Relaxed structures from a DFT study of the 180° domain wall on (11-20) in wurtzite Al0.917Sc0.083N

They can include metastable forms and reference structures, such as a clean host or a free molecule. Learned potentials proposed many of the starting structures, and made any amorphous part.

The alloy with the wall at one place (Al110N120Sc10), relaxed in r2SCAN+rVV10:
240
Lattice="9.9895 0 0 0 10.8766 0 -0.0088 2.75 23.6245" pbc="T T T"
N 0.384 10.143 0.693
N 2.823 3.015 0.808
Al 4.73 3.005 0.837
N 7.814 2.964 0.842
Al 9.736 3.042 0.806
N 0.318 4.798 0.785
Al 2.239 4.787 0.826
N 2.875 8.433 0.805
Al 4.767 8.448 0.834
Al 9.75 8.413 0.769
Al 2.281 10.205 0.786
N 5.293 10.232 0.835
Al 7.222 4.727 0.865
N 5.307 4.769 0.877
Al 7.21 10.245 0.87
N 7.842 8.511 0.965
N 0.398 7.438 2.219
Sc 9.784 0.314 2.345
Al 9.732 5.69 2.329
Al 2.265 7.498 2.321
N 2.788 0.288 2.358
Al 4.712 0.279 2.369
N 7.706 0.299 2.409
Al 2.256 2.132 2.365
N 5.292 2.08 2.373
Al 7.192 2.096 2.384
N 0.385 2.265 2.371
N 2.833 5.698 2.372
Al 4.724 5.702 2.372
N 7.826 5.717 2.368
N 5.308 7.505 2.355
Al 7.206 7.522 2.407
N 2.827 3.008 3.949
Al 4.726 3.005 3.923
N 7.823 3.011 3.927
Al 2.228 4.814 3.943
N 5.329 4.788 3.898
Al 7.233 4.811 3.935
N 0.325 4.851 3.95
N 2.776 8.412 3.941
Al 4.714 8.408 3.91
Sc 9.798 8.399 3.95
Al 9.733 3.048 3.951
N 7.721 8.443 3.965
N 5.255 10.236 3.953
Al 7.173 10.248 3.963
Al 2.287 10.266 3.975
N 0.422 10.325 4.072
Al 4.732 5.665 5.446
N 5.332 7.437 5.391
N 0.329 2.126 5.516
Al 2.232 2.106 5.51
N 5.327 2.103 5.459
Al 7.23 2.1 5.477
N 2.824 5.697 5.517
N 7.834 5.713 5.494
Al 9.727 5.687 5.546
Al 2.232 7.501 5.55
Al 7.22 7.504 5.5
N 2.835 11.178 5.54
Al 4.729 11.207 5.501
N 7.826 11.175 5.493
Al 9.728 11.201 5.554
N 0.35 7.443 5.669
N 5.374 4.734 6.933
Al 4.735 2.98 7.024
N 7.828 2.982 7.032
Al 7.256 4.786 7.035
N 2.826 3.005 7.078
Al 9.724 2.988 7.088
N 0.298 4.783 7.107
Al 2.202 4.802 7.081
Al 9.715 8.446 7.125
N 2.718 8.457 7.105
Sc 4.792 8.493 7.068
N 7.772 8.462 7.064
N 0.292 10.271 7.115
Al 2.2 10.276 7.094
Al 7.26 10.311 7.077
N 5.382 10.447 7.074
N 0.348 2.089 8.644
Al 2.242 2.099 8.646
N 5.311 2.146 8.627
Al 7.225 2.12 8.594
N 7.776 5.728 8.622
N 2.707 5.725 8.655
Sc 4.79 5.678 8.662
Al 9.714 5.718 8.661
N 0.272 7.537 8.691
Al 2.173 7.541 8.67
Al 7.273 7.552 8.655
N 2.83 11.169 8.656
Al 4.74 11.215 8.656
N 7.821 11.184 8.665
Al 9.725 11.172 8.679
N 5.405 7.597 8.77
N 7.894 3.092 10.043
N 2.783 3.009 10.232
Al 4.701 2.978 10.213
Al 9.761 3.028 10.179
N 0.309 4.836 10.243
Al 2.201 4.825 10.239
Al 7.256 4.832 10.224
N 2.812 8.439 10.228
N 7.839 8.434 10.199
Al 9.727 8.449 10.246
Al 4.719 8.469 10.249
Al 7.224 10.218 10.194
N 0.343 10.25 10.217
Al 2.235 10.252 10.213
N 5.31 10.255 10.198
N 5.366 4.728 10.385
N 5.28 1.987 11.663
Sc 7.335 2.085 11.728
Al 7.221 7.546 11.748
N 0.245 2.101 11.799
Al 2.194 2.09 11.811
N 2.815 5.73 11.801
N 7.832 5.742 11.798
Al 9.727 5.74 11.812
Al 4.72 5.764 11.823
N 0.343 7.537 11.8
Al 2.235 7.539 11.808
N 5.318 7.561 11.789
N 7.883 11.017 11.755
Al 4.696 11.121 11.76
Al 9.751 11.121 11.791
N 2.79 11.155 11.792
N 7.831 8.493 13.221
Al 4.752 8.472 13.332
Al 9.739 8.469 13.323
N 0.326 10.242 13.346
Al 2.237 10.231 13.346
Al 7.239 10.234 13.305
N 5.316 10.254 13.31
N 2.721 2.992 13.383
Sc 4.836 3.012 13.365
Al 9.722 3.046 13.385
N 0.305 4.825 13.36
Al 2.23 4.8 13.352
Al 7.23 4.852 13.362
N 5.321 4.968 13.364
N 2.836 8.454 13.35
N 7.762 3.078 13.47
Al 2.877 2.064 15.04
N 9.813 2.086 15.014
N 2.352 5.741 14.998
Al 5.399 5.743 15.036
Al 0.418 5.762 15.009
Al 2.929 7.521 14.998
N 4.91 7.539 14.973
Sc 7.772 7.553 15.022
N 9.881 7.551 14.975
Al 5.397 11.134 14.983
Al 0.403 11.183 14.988
N 2.308 11.173 14.986
N 7.331 11.158 14.985
Al 7.896 2.08 15.058
N 7.301 5.609 15.056
N 4.797 2.006 15.158
N 4.744 10.167 16.422
Al 0.416 3.023 16.542
N 2.299 3.028 16.547
Al 2.909 4.82 16.547
N 4.804 4.816 16.545
N 2.318 8.439 16.535
Al 0.431 8.45 16.53
Al 2.881 10.243 16.509
N 9.842 10.258 16.538
Al 5.412 3.039 16.589
N 7.316 2.997 16.6
Al 7.922 4.79 16.582
N 9.819 4.825 16.55
Al 5.378 8.437 16.552
Al 7.943 10.291 16.562
N 7.258 8.558 16.735
N 4.753 7.46 18.01
N 9.848 2.128 18.119
Al 2.883 2.16 18.129
Al 0.416 5.727 18.12
N 2.311 5.712 18.12
Al 5.404 5.71 18.109
N 7.322 5.75 18.126
Al 2.876 7.518 18.096
N 9.845 7.543 18.107
Al 0.43 11.189 18.102
N 2.358 11.19 18.096
Sc 5.354 11.221 18.088
N 7.443 11.209 18.109
Al 7.945 2.132 18.153
N 4.761 2.296 18.169
Al 7.939 7.56 18.168
Al 0.419 3.035 19.68
N 2.312 3.036 19.702
Al 5.412 3.083 19.721
N 7.321 3.062 19.683
Al 2.913 4.839 19.694
Al 7.912 4.845 19.686
N 9.815 4.839 19.687
N 4.822 4.877 19.718
Al 0.423 8.445 19.686
N 2.352 8.437 19.69
Sc 5.361 8.419 19.726
N 7.454 8.463 19.749
Al 2.846 10.284 19.703
Al 7.977 10.289 19.658
N 9.888 10.276 19.679
N 4.708 10.334 19.792
N 7.268 11.282 21.086
Al 5.393 11.245 21.243
Al 7.911 13.029 21.233
N 9.811 12.996 21.226
Al 0.422 5.72 21.266
N 2.308 5.723 21.263
Al 5.423 5.709 21.311
N 7.327 5.709 21.26
Al 2.878 7.521 21.294
Al 7.961 7.492 21.285
N 9.858 7.526 21.262
Al 0.422 11.195 21.263
N 2.323 11.204 21.28
Al 2.92 13.008 21.253
N 4.811 13.031 21.273
N 4.745 7.442 21.412
Al 0.439 3.03 22.753
N 2.357 3.047 22.787
Al 5.401 3.036 22.819
N 7.325 3.009 22.817
Al 2.921 4.816 22.798
N 4.843 4.8 22.837
Al 7.901 4.788 22.812
N 9.822 4.803 22.808
N 7.285 8.276 22.816
Al 0.418 8.496 22.787
N 2.346 8.494 22.812
Al 2.948 10.257 22.788
N 4.949 10.255 22.816
Sc 7.703 10.252 22.802
N 9.815 10.251 22.758
Al 5.378 8.4 22.854
